Relaxed point defects in ZrSi (Pnma)

Each is one defect in a periodic cell, named by the atoms that it adds and removes. Nearby atoms may have rearranged, and its site needn't be the most stable one. Unless it was free, the lattice is the bulk crystal's, which may come from another functional.

Zn in place of one Si atom (Si23ZnZr24), relaxed in r2SCAN:
48
Lattice="7.0063 -3.7937 -5.3167 14.0126 -7.5873 0 -7.0063 -7.5873 0" pbc="T T T"
Zr 15.249 -14.223 -4.652
Zr 1.249 -10.428 -4.678
Zr 8.244 -10.432 -4.652
Zr 15.25 -10.426 -4.657
Zr 8.243 -6.637 -4.652
Si 10.218 -16.118 -4.587
Zr 8.258 -14.219 -4.612
Si 3.213 -12.329 -4.594
Si 10.225 -12.326 -4.588
Si 17.221 -12.325 -4.59
Si 3.213 -8.528 -4.59
Si 10.22 -8.531 -4.592
Si 6.716 -12.325 -3.38
Si 13.727 -12.326 -3.381
Si -0.276 -8.554 -3.363
Si 6.717 -8.531 -3.383
Si 13.725 -8.531 -3.38
Si 6.73 -4.718 -3.364
Zr 11.753 -14.225 -3.323
Zr 4.735 -10.426 -3.322
Zr 11.748 -10.429 -3.321
Zr 4.742 -6.631 -3.323
Zr 11.75 -6.637 -3.324
Zr 4.71 -2.844 -3.338
Zr 9.281 -16.121 -1.991
Zr 2.297 -12.348 -1.999
Zr 9.281 -12.327 -1.993
Zr 2.3 -8.515 -1.996
Zr 9.277 -8.535 -1.995
Zr 2.274 -4.739 -1.991
Si 7.299 -14.223 -1.923
Zn 0.294 -10.431 -1.921
Si 7.302 -10.433 -1.931
Si 14.313 -10.428 -1.932
Si 0.296 -6.645 -1.934
Si 7.3 -6.63 -1.935
Zr 5.776 -12.322 -0.659
Si 3.786 -10.433 -0.732
Si 10.808 -10.429 -0.726
Zr 5.778 -8.541 -0.662
Zr 12.783 -8.536 -0.661
Si -3.204 -6.634 -0.728
Si 3.805 -6.64 -0.729
Si 10.812 -6.638 -0.732
Zr -1.227 -4.735 -0.665
Si 3.825 -2.844 -0.738
Zr -1.245 -8.514 -0.648
Zr 5.761 -4.762 -0.647
